Relaxed structures: YSc0.25In0.75O3/Ba0.5Sr0.5TiO3 on Ba0.5Sr0.5TiO3(001)

Each layer is strained to the substrate's lattice, and an alloy is one ordered cell. In a superlattice, the layers' middles were held while the interfaces relaxed.

Bulk YSc0.25In0.75O3, strained in its (001) plane, started from a⁻a⁻c⁺ tilts (YSc0.25In0.75O3), relaxed in r2SCAN:
{"group": "P-1", "cell": {"a": 5.586, "b": 5.586, "c": 8.156, "alpha": 90.06, "beta": 90.14, "gamma": 90.0}, "sites": [["In", "1a", 0, 0, 0], ["In", "1b", 0, 0, 0.5], ["In", "1e", 0.5, 0.5, 0], ["O", "2i", 0.1404, 0.9351, 0.2499], ["O", "2i", 0.1948, 0.6957, 0.919], ["O", "2i", 0.1981, 0.6902, 0.5678], ["O", "2i", 0.3063, 0.1951, 0.9225], ["O", "2i", 0.3104, 0.1979, 0.5713], ["O", "2i", 0.3629, 0.4369, 0.2554], ["Sc", "1h", 0.5, 0.5, 0.5], ["Y", "2i", 0.0203, 0.4428, 0.7445], ["Y", "2i", 0.4788, 0.9418, 0.7472]]}

Bulk YSc0.25In0.75O3, strained in its (001) plane, started from a⁻a⁻c⁻ tilts (YSc0.25In0.75O3), relaxed in r2SCAN:
{"group": "P-1", "cell": {"a": 5.586, "b": 5.586, "c": 8.156, "alpha": 90.06, "beta": 90.14, "gamma": 90.0}, "sites": [["In", "1a", 0, 0, 0], ["In", "1b", 0, 0, 0.5], ["In", "1e", 0.5, 0.5, 0], ["O", "2i", 0.1404, 0.9351, 0.2499], ["O", "2i", 0.1948, 0.6957, 0.919], ["O", "2i", 0.1981, 0.6903, 0.5678], ["O", "2i", 0.3063, 0.1951, 0.9225], ["O", "2i", 0.3104, 0.1979, 0.5713], ["O", "2i", 0.3629, 0.4369, 0.2554], ["Sc", "1h", 0.5, 0.5, 0.5], ["Y", "2i", 0.0203, 0.4428, 0.7445], ["Y", "2i", 0.4788, 0.9418, 0.7472]]}

A superlattice of the two layers (5 Ba, 10 In, 72 O, 3 Sc, 6 Sr, 11 Ti and 13 Y atoms), relaxed in r2SCAN:
120
Lattice="5.586 0 0 0 5.586 0 -0.0648 0.0292 48.2278" pbc="T T T"
O 3.965 0.993 0.013
O 4.722 3.857 0.14
O 0.12 0.071 1.925
O 2.625 2.783 2.024
Ba 2.792 5.527 1.996
Sr 0.034 2.713 2.101
O 4.182 1.424 3.915
Ti 2.816 2.726 3.941
O 4.196 4.175 3.895
Ti 0.042 5.522 3.944
O 1.362 1.406 4.019
O 1.329 4.172 3.996
O 2.808 2.798 5.931
Ba 2.801 5.568 5.933
O 5.556 5.586 5.924
Sr 0.009 2.768 5.955
O 1.375 1.418 7.898
O 4.211 1.418 7.899
Ti 2.793 2.793 7.898
O 1.375 4.168 7.898
O 4.211 4.168 7.898
Ti 0 5.586 7.898
Sr 0 2.793 9.873
O 2.793 2.793 9.873
O 0 5.586 9.873
Ba 2.793 5.586 9.873
O 1.375 1.418 11.848
O 4.211 1.418 11.847
Ti 2.793 2.793 11.847
O 1.375 4.168 11.848
O 4.211 4.168 11.847
Ti 0 5.586 11.847
Sr 0 2.793 13.822
O 2.793 2.793 13.822
O 0 5.586 13.822
Ba 2.793 5.586 13.822
O 1.332 4.156 15.749
O 1.348 1.404 15.759
O 4.184 1.43 15.843
Ti 2.817 2.804 15.806
O 4.169 4.163 15.835
Ti 0.048 5.59 15.809
Ba 2.78 0.015 17.748
Sr 0.017 2.792 17.684
O 2.623 2.81 17.785
O 0.104 5.569 17.77
O 4.382 4.028 19.541
O 4.145 1.299 19.554
Ti 5.514 0.122 19.794
Ti 2.897 2.942 19.788
O 1.327 1.436 19.978
O 1.647 4.355 20.088
Y 2.706 0.332 21.643
O 3.243 2.581 21.598
O 5.007 5.512 21.643
Sr 0.082 3.003 21.661
O 1.292 1.564 23.101
O 1.928 4.581 23.225
In 2.81 2.783 23.806
In 0.128 5.559 23.784
O 4.593 3.868 24.341
O 4.028 1.14 24.37
Y 2.963 5.284 25.74
O 0.84 0.372 25.829
O 2.046 3.166 25.841
Y 5.483 2.47 25.852
O 3.865 1.133 27.215
O 4.456 3.897 27.231
Sc 2.792 2.814 27.831
In -0.001 5.596 27.836
O 1.102 1.743 28.389
O 1.702 4.469 28.454
O 3.551 2.451 29.823
Y 0.112 3.127 29.835
Y 2.655 0.336 29.853
O 4.779 5.234 29.872
O 1.065 1.711 31.255
O 1.688 4.507 31.283
In 2.768 2.804 31.915
In -0.025 5.597 31.915
O 3.849 1.102 32.548
O 4.471 3.898 32.576
O 0.754 0.376 33.954
Y 5.443 2.487 34
O 1.997 3.159 33.999
Y 2.882 5.275 33.977
O 3.819 1.12 35.412
O 4.446 3.871 35.44
Sc 2.758 2.809 35.994
In -0.035 5.602 35.994
O 1.07 1.747 36.547
O 1.698 4.497 36.575
Y 2.635 0.343 38.01
O 3.519 2.459 37.988
Y 0.074 3.13 37.987
O 4.762 5.242 38.034
O 1.054 1.72 39.405
O 1.664 4.514 39.429
In -0.032 0.027 40.073
In 2.745 2.82 40.072
O 3.849 1.131 40.71
O 4.448 3.923 40.724
O 0.771 0.411 42.11
Y 2.902 5.295 42.143
Y 5.405 2.509 42.151
O 1.966 3.188 42.151
O 3.846 1.156 43.563
O 4.422 3.924 43.569
In 0.005 0.031 44.136
Sc 2.728 2.83 44.133
O 1.089 1.748 44.789
O 1.709 4.512 44.775
O 3.478 2.54 46.066
Y 2.667 0.368 46.207
Y 0.057 3.134 46.245
O 4.886 5.318 46.193
O 1.062 1.582 47.706
O 1.573 4.535 47.672
Ti 5.436 0.031 48.121
In 2.816 2.876 48.108
